Relaxed structures from a DFT study of an O vacancy near the interface of amorphous Al2O3 on amorphous InGaZnO4

They can include metastable forms and reference structures, such as a clean host or a free molecule. Learned potentials proposed many of the starting structures, and made any amorphous part.

A reaction's end (Al52Ga20H2In20O157Zn20, charge +2), relaxed in HSE06:
271
Lattice="11 0 0 0 11 0 0 0 25.6374" pbc="T T T"
O 7.553 9.166 0.141
O 0.212 9.882 0.132
In 2.492 3.909 0.598
Zn 3.638 0.51 0.723
Ga 8.121 3.465 0.695
O 5.574 7.226 0.723
In 9.447 8.887 0.844
O 8.803 5.139 1.021
In 10.877 6.047 1.003
Ga 5.586 5.359 1.061
O 1.323 7.699 1.093
In 3.468 7.53 1.164
O 6.141 3.276 1.262
O 3.751 5.385 1.349
Zn 6.947 10.524 1.348
O 3.258 9.747 1.63
O 0.381 0.849 1.69
O 3.07 2.173 1.694
Zn 10.987 2.798 1.659
O 9.12 2.431 1.806
Zn 1.382 9.74 1.795
O 0.825 4.448 2.144
O 5.463 0.264 2.218
O 9.662 7.371 2.372
O 8.682 10.364 2.387
Ga 5.765 2.03 2.557
O 6.323 5.601 2.856
Zn 8.362 5.729 2.89
Ga 10.213 0.244 2.976
O 4.276 7.702 3.155
O 0.276 9.664 3.421
Ga 2.829 1.962 3.482
In 4.21 9.859 3.543
Zn 8.795 2.751 3.699
O 1.103 6.657 3.676
O 7.099 1.845 3.819
Ga 10.734 7.862 3.841
O 4.596 2.631 3.88
Zn 4.968 4.67 3.993
Ga 1.281 4.812 3.956
O 2.84 0.31 4.229
O 9.183 4.52 4.227
O 1.519 2.926 4.278
In 6.038 7.37 4.291
O 6.12 9.457 4.292
O 9.972 1.31 4.435
Zn 2.886 7.053 4.36
O 3.157 5.093 4.572
In 7.545 10.92 4.556
O 7.896 6.952 5.037
Zn 1.466 10.062 4.975
O 2.94 8.805 5.177
Ga 5.662 2.372 5.532
O 6.154 4.165 5.508
Zn 0.07 2.652 5.62
O 10.629 8.023 5.637
O 0.763 4.801 5.849
In 8.194 5.038 5.937
O 8.852 10.121 5.895
O 5.047 6.804 6.098
O 6.619 0.952 6.159
In 2.692 3.982 6.361
O 4.069 2.276 6.546
Zn 0.272 6.471 6.64
In 8.716 8.189 6.677
O 0.928 10.639 6.765
Zn 2.746 0.817 7.026
In 3.908 8.263 6.963
O 1.438 2.439 7.137
O 9.695 2.446 7.101
In 9.906 0.336 7.191
Zn 5.577 5.342 7.372
O 9.394 6.248 7.351
O 4.21 10.335 7.362
O 1.796 7.55 7.577
O 7.401 4.429 7.769
O 7 8.787 7.832
Ga 0.899 9.145 7.868
In 6.362 10.814 7.863
O 3.914 4.454 7.976
O 10.157 8.913 8.43
In 8.001 2.559 8.515
Ga 4.299 2.679 8.513
O 8.327 0.376 8.58
O 5.986 1.915 8.675
In 0.203 3.025 8.737
Zn 8.517 5.53 8.985
O 3.251 1.131 9.058
O 4.19 8.275 9.078
O 10.837 0.988 9.318
O 5.87 6.043 9.28
O 1.947 9.687 9.349
Ga 3.84 10.17 9.251
O 9.432 3.838 9.593
Zn 2.228 7.525 9.571
In 6.275 8.075 9.636
Zn 1.566 0.498 9.969
O 1.604 3.876 9.981
Ga 9.947 7.967 10.045
O 5.585 10.422 9.962
O 8.288 7.086 10.192
O 4.439 3.384 10.369
Ga 4.647 5.246 10.37
O 0.422 6.943 10.358
In 9.289 0.273 10.552
Zn 5.944 1.486 10.594
O 7.89 1.827 10.716
O 3.15 6.364 10.79
Ga 2.779 2.99 11.174
O 9.695 9.381 11.263
O 2.06 1.365 11.588
In 1.171 5.342 11.552
In 9.132 3.158 11.658
O 3.404 9.33 11.815
O 5.367 5.901 12.029
Zn 7.463 6.399 11.963
Ga 4.191 7.489 11.983
O 5.907 8.416 11.979
O 10.961 3.667 12.248
Zn 5.069 10.322 12.205
O 5.151 1.238 12.296
O 10.06 1.034 12.498
O 2.767 4.19 12.539
O 8.077 4.693 12.475
Ga 0.872 1.219 12.952
Ga 9.796 8.935 13.056
O 8.29 7.794 13.264
Ga 2.306 9.151 13.3
Zn 4.298 4.85 13.433
O 0.553 8.314 13.35
O 3.232 7.379 13.525
O 0.556 5.633 13.568
Ga 5.916 2.037 13.709
O 7.774 2.222 13.776
Ga 6.668 8.485 13.782
O 1.5 10.756 13.886
O 5.846 3.846 14.041
Al 0.08 4.004 14.032
Al 7.717 4.082 14.084
O 6.268 10.23 14.072
O 0.828 2.397 14.319
O 9.533 10.044 14.506
Al 0.667 7.009 14.552
In 9.303 1.163 14.753
O 9.44 3.814 14.805
O 7.454 5.564 15.116
O 3.074 9.253 15.125
Al 3.583 7.527 15.334
O 5.753 7.628 15.252
O 5.335 1.485 15.41
O 4.093 5.731 15.366
O 10.208 7.315 15.476
Al 1.894 10.453 15.633
O 1.925 6.795 15.723
Al 6.205 10.968 15.673
O 3.059 3.429 15.816
Al 5.791 5.75 15.835
O 0.677 4.278 15.931
Al 9.833 9.036 15.929
Al 1.409 2.527 16.042
Al 8.689 6.555 15.967
Al 2.404 5.077 16.077
O 7.855 0.374 16.209
O 2.227 1 16.306
O 8.225 8.3 16.338
Al 4.604 2.814 16.403
O 0.426 9.685 16.412
O 10.562 1.937 16.525
Al 9.897 3.67 16.611
O 5.746 4.161 16.793
O 5.544 9.784 16.804
Al 6.548 8.268 16.911
O 9.055 5.261 17.139
O 8.152 2.917 17.167
O 3.909 7.686 17.312
O 6.691 6.436 17.381
Al 7.365 4.451 17.468
Al 7.923 1.268 17.734
O 2.692 10.165 17.735
Al 4.172 9.342 17.817
O 4.27 1.973 17.906
O 2.369 5.285 17.856
Al 2.624 1.073 18.127
O 1.586 2.626 18.051
Al 0.948 9.597 18.128
Al 2.728 6.902 18.397
O 10.46 3.679 18.451
O 6.504 0.665 18.619
Al 10.915 1.863 18.559
O 9.33 0.951 18.749
O 1.323 7.933 18.686
O 6.79 8.563 18.7
O 10.21 9.162 18.721
O 0.855 0.257 18.826
Al 1.282 4.275 18.835
Al 7.275 6.878 19.096
O 7.594 4.731 19.209
Al 9.498 5.017 19.272
O 9.019 6.808 19.319
Al 5.096 1.613 19.436
Al 10.667 7.541 19.465
O 0.275 5.722 19.608
O 4.573 9.402 19.606
Al 6.395 10.074 19.739
Al 9.488 10.459 19.672
O 3.303 0.944 19.879
O 3.581 6.705 19.945
O 6.047 6.387 20.313
O 0.538 2.029 20.403
O 2.284 4.171 20.398
O 5.858 2.959 20.453
O 7.985 10.281 20.482
Al 6.474 4.634 20.585
Al 1.013 0.292 20.698
Al 4.918 7.814 20.686
O 5.549 0.461 20.828
O 2.093 9.808 20.867
Al 3.797 10.562 20.921
O 9.63 4.509 20.951
O 10.431 10.581 21.101
Al 3.031 5.584 21.2
O 10.87 7.74 21.23
O 6.21 8.859 21.419
Al 1.471 2.995 21.462
Al 0.047 5.634 21.562
Al 1.665 8.252 21.74
Al 6.538 1.735 21.834
O 1.716 6.423 21.966
O 3.645 8.172 21.987
Al 7.578 9.728 22.106
O 8.155 2.406 22.205
O 7.103 4.902 22.248
O 4.324 4.946 22.366
O 1.045 0.506 22.541
O 2.747 2.372 22.515
O 0.676 4.092 22.539
Al 8.802 4.324 22.461
O 3.908 10.899 22.76
O 9.791 6.021 22.86
O 9.047 9.171 22.94
Al 10.569 10.449 22.863
O 6.941 0.169 22.975
O 5.536 2.452 23.131
Al 4.032 3.335 23.109
Al 10.108 7.729 23.082
O 0.67 8.873 23.25
Al 2.512 0.796 23.358
Al 5.853 5.45 23.368
Al 4.169 8.242 23.631
O 5.626 7.133 23.699
Al 5.384 0.026 23.83
Al 8.744 1.914 23.807
O 9.472 3.59 23.977
O 9.978 0.639 24.144
Al 0.192 3.905 24.217
O 5.245 9.39 24.459
H 7.981 6.876 24.552
O 2.825 8.033 24.708
O 3.918 3.348 24.829
O 6.128 4.682 24.923
O 2.156 0.459 25
Al 5.724 2.736 25.048
O 10.365 7.57 24.985
Al 1.066 8.377 25.024
O 7.542 2.26 25.05
Al 6.313 8.123 25.105
O 1.025 5.109 25.164
H 7.924 6.442 25.17
O 5.195 0.992 25.259
O 0.588 2.562 25.324
Al 0.438 0.739 25.468
